Relaxed structures: R-3m CaGa2As2(10-14) on R-3c AlF3(0001)

2 cells of CaGa2As2(10-14) on 4 of AlF3(0001), with [1-210] along [1-100]; the film is strained by +4.4% and +1.1% in the plane and −0.5% along its normal. The learned potential PET-MAD placed the film on the substrate, for up to three pairs of terminations. DFT then relaxed up to 6 Å on each side of the interface, with the rest of the substrate held and the rest of the film rigid, and the same atoms of each slab alone.

The interface (36 Al, 32 As, 16 Ca, 108 F and 32 Ga atoms), relaxed in r2SCAN+rVV10:
224
Lattice="-7.1927 -4.1527 0 4.7951 -8.3054 0 0 0 56" pbc="T T F"
F -2.363 -6.903 6.844
F -4.76 -2.751 6.844
F 2.723 -6.011 7.053
F 0.325 -1.858 7.053
F 1.335 -8.228 7.441
F -1.063 -4.075 7.441
Al 2.224 -7.052 8.228
Al -0.174 -2.899 8.228
Al 0.018 -11.043 8.454
Al -2.379 -6.89 8.454
F -1.936 -8.37 9.245
F -4.333 -4.217 9.245
F -1.505 -10.809 9.257
F -3.902 -6.656 9.257
F 0.884 -6.622 9.34
F -1.514 -2.469 9.34
F 0.938 -9.942 9.402
F 2.954 -8.279 9.369
F 3.282 -5.855 9.429
F -1.46 -5.789 9.402
F 0.556 -4.127 9.369
F 0.885 -1.702 9.429
Al -2.476 -9.719 10.382
Al 2.438 -9.647 10.407
Al -4.873 -5.567 10.382
Al 0.04 -5.494 10.407
F -0.981 -9.413 11.394
F 1.448 -8.561 11.446
F -3.338 -8.539 11.429
F -0.502 -6.91 11.424
F -3.378 -5.261 11.394
F -5.736 -4.387 11.429
F -0.949 -4.408 11.446
F -2.9 -2.757 11.424
F -2.875 -11.082 11.461
F -5.272 -6.929 11.461
F 1.463 -5.271 11.46
F -0.934 -1.119 11.46
Al -4.787 -8.306 12.494
Al -0.01 -8.302 12.471
Al -7.184 -4.154 12.494
Al -2.408 -4.149 12.471
F -1.441 -11.346 13.525
F 0.484 -9.69 13.525
F -1.441 -8.033 13.525
F 3.354 -8.033 13.525
F -3.839 -7.194 13.525
F 0.957 -7.194 13.525
F -1.913 -5.537 13.525
F 2.882 -5.537 13.525
F -3.839 -3.88 13.525
F 0.957 -3.88 13.525
F -1.441 -3.041 13.525
F 0.484 -1.384 13.525
Al -2.398 -6.921 14.565
Al 2.398 -6.921 14.565
Al -4.795 -2.768 14.565
Al 0 -2.768 14.565
F -0.957 -9.962 15.605
F -2.882 -8.305 15.605
F 1.913 -8.305 15.605
F -0.957 -6.649 15.605
F 3.839 -6.649 15.605
F -3.354 -5.809 15.605
F 1.441 -5.809 15.605
F -5.28 -4.153 15.605
F -0.485 -4.153 15.605
F -3.354 -2.496 15.605
F 1.441 -2.496 15.605
F -0.957 -1.657 15.605
Al -2.398 -9.69 16.645
Al -4.795 -5.537 16.645
Al 0 -5.537 16.645
Al -2.398 -1.384 16.645
F -1.913 -11.074 17.685
F -3.839 -9.417 17.685
F 0.956 -9.417 17.685
F -1.441 -8.578 17.685
F 3.354 -8.578 17.685
F -4.311 -6.921 17.685
F 0.484 -6.921 17.685
F -6.236 -5.264 17.685
F -1.441 -5.264 17.685
F -3.839 -4.425 17.685
F 0.956 -4.425 17.685
F -1.913 -2.768 17.685
Al 0 -8.305 18.725
Al -2.398 -4.153 18.725
Al 2.398 -4.153 18.725
Al 0 0 18.725
F -0.485 -9.69 19.765
F -3.354 -8.033 19.765
F 1.441 -8.033 19.765
F -0.957 -7.194 19.765
F 3.839 -7.194 19.765
F -2.882 -5.537 19.765
F 1.913 -5.537 19.765
F -5.752 -3.88 19.765
F -0.957 -3.88 19.765
F -3.354 -3.041 19.765
F 1.441 -3.041 19.765
F -0.485 -1.384 19.765
Al -0.02 -11.065 20.808
Al -2.408 -6.91 20.807
Al 2.405 -6.924 20.809
Al 0.014 -2.777 20.81
F -1.495 -10.783 21.806
F 0.98 -9.938 21.786
F 2.939 -8.325 21.815
F -3.88 -6.613 21.785
F -1.407 -5.795 21.805
F 0.535 -4.169 21.844
F -1.449 -2.555 21.834
F -2.051 -8.279 21.899
F 0.953 -6.695 21.856
F 3.317 -5.842 21.947
F -4.414 -4.117 21.893
F 0.944 -1.708 21.933
Al -2.372 -1.392 22.832
Al -2.406 -9.711 22.949
Al -4.765 -5.555 22.935
Al 0.028 -5.539 22.876
F -0.839 -9.348 23.696
F -3.187 -5.211 23.712
F 1.484 -8.576 23.852
F -0.631 -6.88 23.91
F -0.907 -4.416 23.907
F -3.032 -2.708 23.879
F -0.902 -1.229 23.875
F -2.644 -11.132 24.036
F -4.947 -6.963 24.017
F 1.478 -5.355 23.952
F -5.713 -4.599 24.158
F -3.315 -8.778 24.257
Al 0.047 -8.233 24.805
Al -2.364 -4.033 24.807
Al 2.283 -4.226 25.142
Al -0.096 -0.132 25.066
F 3.141 -8.161 25.77
F 0.914 -7.195 25.842
F 0.813 -3.726 25.785
F -1.527 -2.948 25.838
F -0.682 -9.194 26.012
F -3.389 -4.699 25.994
As -6.621 -4.461 27.492
As -4.265 -8.747 27.733
Ca 2.146 -7.592 27.7
Ga -0.735 -2.55 27.768
Ga -4.17 -4.539 27.902
Ca -1.323 -9.678 28.044
As -3.223 -2.235 28.136
As -0.74 -6.723 28.195
Ga 0.402 -4.549 28.587
Ga -3.124 -6.561 28.686
Ga -3.355 -2.102 30.55
Ga -7.003 -4.165 30.693
As 2.503 -8.097 30.93
As -1.118 -10.216 30.974
Ca -4.051 -9.271 30.96
Ca -0.44 -7.177 31.042
As 0.259 -4.214 31.134
As -3.39 -6.33 31.19
Ga -5.858 -6.149 31.636
Ga -2.292 -4.006 31.652
Ga -1.206 -10.015 33.469
Ga 2.39 -7.939 33.469
As -3.731 -9.805 33.97
As -0.135 -7.728 33.97
Ca -3.072 -6.801 34.054
As -6.013 -5.878 34.138
Ca 0.525 -4.725 34.054
As -2.416 -3.802 34.138
Ga -4.942 -3.589 34.638
Ga -1.345 -1.513 34.638
Ga -3.848 -9.593 36.465
Ga -0.251 -7.517 36.465
As -2.776 -7.306 36.966
As 0.82 -5.23 36.966
Ca -5.713 -6.379 37.051
Ca -2.117 -4.302 37.051
As -5.058 -3.379 37.134
As -1.461 -1.303 37.134
Ga -2.788 -11.472 37.634
Ga 0.808 -9.396 37.634
Ga -2.893 -7.095 39.462
Ga 0.704 -5.019 39.462
As -5.417 -6.884 39.962
As -1.821 -4.808 39.962
Ca -4.758 -3.88 40.047
Ca -1.162 -1.804 40.047
As -2.904 -11.263 40.13
As 0.692 -9.186 40.13
Ga -1.833 -8.974 40.63
Ga 1.763 -6.897 40.63
Ga -5.534 -6.673 42.458
Ga -1.937 -4.596 42.458
Ca -2.604 -11.764 43.043
Ca 0.992 -9.687 43.043
As -4.462 -4.385 42.958
As -0.866 -2.309 42.958
As -1.949 -8.764 43.127
As 1.647 -6.688 43.127
Ga -4.474 -8.552 43.626
Ga -0.878 -6.475 43.626
Ga -4.587 -4.186 45.447
Ga -0.99 -2.11 45.447
As -2.304 -12.293 45.96
As 1.292 -10.217 45.96
Ca -1.639 -9.293 46.061
As -4.584 -8.346 46.115
Ca 1.957 -7.217 46.061
As -0.988 -6.27 46.115
Ga -3.501 -6.065 46.6
Ga 0.095 -3.989 46.6
Ga -2.547 -11.868 48.487
Ga 1.049 -9.791 48.487
As -1.414 -9.683 49.02
Ca -4.28 -8.874 49.005
As 2.183 -7.607 49.02
Ca -0.684 -6.797 49.005
Ga -6.147 -5.648 49.144
Ga -2.55 -3.572 49.144
As -3.628 -5.857 49.151
As -0.031 -3.78 49.151

The strained slab of R-3m CaGa2As2(10-14) alone (32 As, 16 Ca and 32 Ga atoms), relaxed in r2SCAN+rVV10:
80
Lattice="-7.1927 -4.1527 0 4.7951 -8.3054 0 0 0 34.56" pbc="T T F"
Ga -4.312 -4.659 6.743
As -6.833 -4.444 6.698
Ga -0.716 -2.582 6.743
As -3.237 -2.368 6.698
Ca -1.386 -9.725 6.835
As -4.252 -8.914 6.785
Ca 2.21 -7.648 6.835
As -0.656 -6.837 6.785
Ga -3.114 -6.732 7.327
Ga 0.482 -4.655 7.327
Ga -6.978 -4.19 9.243
Ga -3.381 -2.114 9.243
As -1.104 -10.211 9.709
Ca -4.051 -9.261 9.75
As 2.492 -8.135 9.709
Ca -0.455 -7.185 9.75
As -3.391 -6.256 9.843
As 0.206 -4.18 9.843
Ga -5.896 -6.072 10.378
Ga -2.3 -3.996 10.377
Ga -1.207 -10.024 12.2
Ga 2.389 -7.947 12.2
As -3.732 -9.813 12.701
As -0.136 -7.736 12.701
Ca -3.073 -6.809 12.785
Ca 0.523 -4.733 12.785
As -6.014 -5.886 12.869
As -2.417 -3.81 12.869
Ga -4.943 -3.597 13.369
Ga -1.347 -1.521 13.369
Ga -3.849 -9.601 15.197
Ga -0.252 -7.525 15.197
As -2.777 -7.314 15.697
As 0.819 -5.238 15.697
Ca -5.714 -6.387 15.782
Ca -2.118 -4.311 15.782
As -5.059 -3.388 15.865
As -1.463 -1.311 15.865
Ga -2.789 -11.48 16.365
Ga 0.807 -9.404 16.365
Ga -2.894 -7.103 18.193
Ga 0.703 -5.027 18.193
As -5.418 -6.892 18.693
As -1.822 -4.816 18.693
Ca -4.759 -3.888 18.778
Ca -1.163 -1.812 18.778
As -2.905 -11.271 18.861
As 0.691 -9.194 18.861
Ga -1.834 -8.982 19.361
Ga 1.762 -6.906 19.361
Ga -5.535 -6.681 21.189
Ga -1.938 -4.604 21.189
As -4.463 -4.393 21.689
As -0.867 -2.317 21.689
Ca -2.605 -11.772 21.774
Ca 0.991 -9.695 21.774
As -1.95 -8.772 21.858
As 1.646 -6.696 21.858
Ga -4.475 -8.56 22.357
Ga -0.879 -6.483 22.357
Ga -4.588 -4.194 24.178
Ga -0.992 -2.118 24.178
As -2.305 -12.301 24.691
As 1.291 -10.225 24.691
Ca -1.64 -9.302 24.792
As -4.585 -8.354 24.846
Ca 1.956 -7.225 24.792
As -0.989 -6.278 24.846
Ga -3.502 -6.073 25.331
Ga 0.094 -3.997 25.331
Ga -2.548 -11.876 27.218
Ga 1.048 -9.8 27.218
Ca -4.282 -8.882 27.736
Ca -0.685 -6.805 27.736
As -1.415 -9.691 27.751
As 2.181 -7.615 27.751
As -3.629 -5.865 27.882
Ga -6.148 -5.656 27.875
As -0.033 -3.789 27.882
Ga -2.551 -3.58 27.875

The interface (36 Al, 32 As, 16 Ca, 108 F and 32 Ga atoms), relaxed in r2SCAN+rVV10:
224
Lattice="-7.1927 -4.1527 0 4.7951 -8.3054 0 0 0 57.6" pbc="T T F"
F 2.424 -6.735 7.223
F 0.027 -2.582 7.223
Al 2.452 -6.866 8.848
Al 0.054 -2.714 8.848
F -1.604 -10.5 9.5
F -4.001 -6.348 9.5
F -3.897 -9.733 9.649
F 1.041 -9.726 9.57
F 3.098 -8.257 9.608
F 0.938 -6.662 9.616
F -6.295 -5.58 9.649
F -1.356 -5.573 9.57
F 0.7 -4.105 9.608
F -1.46 -2.51 9.616
Al 2.319 -9.668 10.646
Al -0.079 -5.516 10.646
Al -2.411 -9.765 10.75
Al -4.809 -5.612 10.75
F -0.968 -9.345 11.683
F -3.328 -8.533 11.68
F -0.512 -6.893 11.72
F 1.435 -5.284 11.695
F -3.366 -5.192 11.683
F -5.726 -4.38 11.68
F -2.909 -2.741 11.72
F -0.963 -1.131 11.695
F -2.954 -11.094 11.757
F 1.491 -8.493 11.761
F -5.352 -6.941 11.757
F -0.906 -4.34 11.761
Al 0.009 -8.269 12.752
Al 2.387 -4.186 12.761
Al -2.388 -4.117 12.752
Al -0.01 -0.033 12.761
F -1.446 -11.362 13.789
F 0.466 -9.684 13.786
F 3.354 -8.067 13.824
F -1.442 -8.03 13.804
F -3.843 -7.209 13.789
F 0.946 -7.163 13.821
F 2.913 -5.56 13.779
F -1.932 -5.532 13.786
F -3.839 -3.878 13.804
F 0.956 -3.914 13.824
F -1.452 -3.01 13.821
F 0.515 -1.407 13.779
Al -2.398 -6.921 14.848
Al 2.398 -6.921 14.848
Al -4.795 -2.768 14.848
Al 0 -2.768 14.848
F -0.957 -9.962 15.888
F -2.882 -8.305 15.888
F 1.913 -8.305 15.888
F -0.957 -6.649 15.888
F 3.839 -6.649 15.888
F -3.354 -5.809 15.888
F 1.441 -5.809 15.888
F -5.28 -4.153 15.888
F -0.485 -4.153 15.888
F -3.354 -2.496 15.888
F 1.441 -2.496 15.888
F -0.957 -1.657 15.888
Al -2.398 -9.69 16.928
Al -4.795 -5.537 16.928
Al 0 -5.537 16.928
Al -2.398 -1.384 16.928
F -1.913 -11.074 17.968
F -3.839 -9.417 17.968
F 0.956 -9.417 17.968
F -1.441 -8.578 17.968
F 3.354 -8.578 17.968
F -4.311 -6.921 17.968
F 0.484 -6.921 17.968
F -6.236 -5.264 17.968
F -1.441 -5.264 17.968
F -3.839 -4.425 17.968
F 0.956 -4.425 17.968
F -1.913 -2.768 17.968
Al 0 -8.305 19.008
Al -2.398 -4.153 19.008
Al 2.398 -4.153 19.008
Al 0 0 19.008
F -0.485 -9.69 20.048
F -3.354 -8.033 20.048
F 1.441 -8.033 20.048
F -0.957 -7.194 20.048
F 3.839 -7.194 20.048
F -2.882 -5.537 20.048
F 1.913 -5.537 20.048
F -5.752 -3.88 20.048
F -0.957 -3.88 20.048
F -3.354 -3.041 20.048
F 1.441 -3.041 20.048
F -0.485 -1.384 20.048
Al -2.398 -6.921 21.088
Al 2.398 -6.921 21.088
Al -4.795 -2.768 21.088
Al 0 -2.768 21.088
F 0.986 -9.983 22.136
F -1.928 -8.29 22.147
F 2.927 -8.335 22.089
F 0.966 -6.705 22.129
F -3.843 -6.578 22.137
F -1.404 -5.842 22.132
F 3.321 -5.784 22.125
F 0.525 -4.187 22.089
F -4.333 -4.126 22.145
F -1.43 -2.538 22.124
F 0.916 -1.621 22.121
F -1.446 -10.741 22.152
Al -2.336 -1.421 23.149
Al -2.476 -9.635 23.192
Al 0.056 -5.585 23.161
Al -4.873 -5.472 23.193
F 1.503 -8.562 24.095
F -0.902 -4.398 24.082
F -2.944 -11.003 24.231
F -3.406 -8.479 24.235
F -0.434 -6.997 24.235
F -5.355 -6.867 24.164
F 1.459 -5.268 24.218
F -5.821 -4.323 24.245
F -2.845 -2.828 24.207
F -0.967 -1.083 24.247
F -1.075 -9.401 24.308
F -3.468 -5.205 24.276
Al 0.139 -8.491 25.144
Al -2.258 -4.285 25.146
Al 2.311 -4.017 25.306
Al 4.701 -8.178 25.352
F 0.582 -9.839 26.148
F 0.649 -3.743 26.058
F 3.065 -7.911 26.187
F -1.91 -5.5 26.235
F 0.486 -1.359 26.222
F 2.85 -5.449 26.26
F 0.654 -7.458 26.419
F -1.767 -3.061 26.374
F -4.201 -7.156 26.534
F -1.712 -11.461 26.637
Al 2.058 -6.67 27.235
Al -0.185 -2.649 27.206
F 0.828 -5.512 27.633
F -1.203 -1.366 27.942
Ca -3.33 -1.928 28.227
Ga -4.11 -7.144 28.838
Ca -6.516 -4.024 28.982
As -3.325 -4.819 29.096
Ga -0.781 -5.279 29.203
As -0.897 -9.466 29.428
As 0.622 -3.162 29.396
As 2.674 -7.216 29.464
Ga -3.284 -9.161 29.901
Ga 0.143 -7.318 30.101
Ga -3.515 -4.701 31.648
Ga 0.016 -2.59 31.828
As -6.054 -4.508 32.144
As -2.474 -2.42 32.158
Ca -0.571 -9.88 32.288
Ca 2.998 -7.795 32.305
As -3.557 -8.877 32.363
As 0.055 -6.838 32.498
Ga -2.488 -6.591 32.874
Ga 1.137 -4.523 32.872
Ga -6.147 -4.355 34.702
Ga -2.551 -2.279 34.702
As -0.28 -10.373 35.202
As 3.316 -8.297 35.202
Ca -3.217 -9.446 35.287
Ca 0.379 -7.37 35.287
As -2.562 -6.447 35.371
As 1.034 -4.37 35.371
Ga -5.087 -6.234 35.87
Ga -1.491 -4.158 35.87
Ga -0.397 -10.162 37.698
Ga 3.2 -8.086 37.698
As -2.921 -9.951 38.199
As 0.675 -7.875 38.199
Ca -2.262 -6.947 38.283
Ca 1.334 -4.871 38.283
As -5.203 -6.025 38.367
As -1.607 -3.948 38.367
Ga -4.132 -3.736 38.867
Ga -0.536 -1.659 38.867
Ga -3.038 -9.74 40.694
Ga 0.558 -7.664 40.694
As -1.966 -7.453 41.195
As 1.63 -5.376 41.195
Ca -4.904 -6.525 41.28
Ca -1.307 -4.449 41.28
As -4.248 -3.526 41.363
As -0.652 -1.45 41.363
Ga -1.978 -11.619 41.863
Ga 1.618 -9.542 41.863
Ga -2.083 -7.241 43.691
Ga 1.513 -5.165 43.691
As -4.608 -7.03 44.191
As -1.011 -4.954 44.191
Ca -3.948 -4.027 44.276
Ca -0.352 -1.95 44.276
As -2.094 -11.409 44.36
As 1.502 -9.333 44.36
Ga -1.023 -9.12 44.859
Ga 2.573 -7.044 44.859
Ga -4.732 -6.831 46.68
Ga -1.136 -4.755 46.68
As -3.648 -4.557 47.193
As -0.052 -2.48 47.193
Ca -1.785 -11.939 47.294
Ca 1.812 -9.862 47.294
As -1.133 -8.915 47.348
As 2.463 -6.838 47.348
Ga -3.646 -8.71 47.833
Ga -0.05 -6.634 47.833
Ga -3.891 -4.131 49.72
Ga -0.295 -2.055 49.72
Ca -0.829 -9.442 50.238
Ca 2.767 -7.366 50.238
As -6.354 -4.023 50.253
As -2.758 -1.947 50.253
As -3.773 -8.502 50.384
As -0.177 -6.426 50.384
Ga -2.696 -6.217 50.377
Ga 0.901 -4.141 50.377
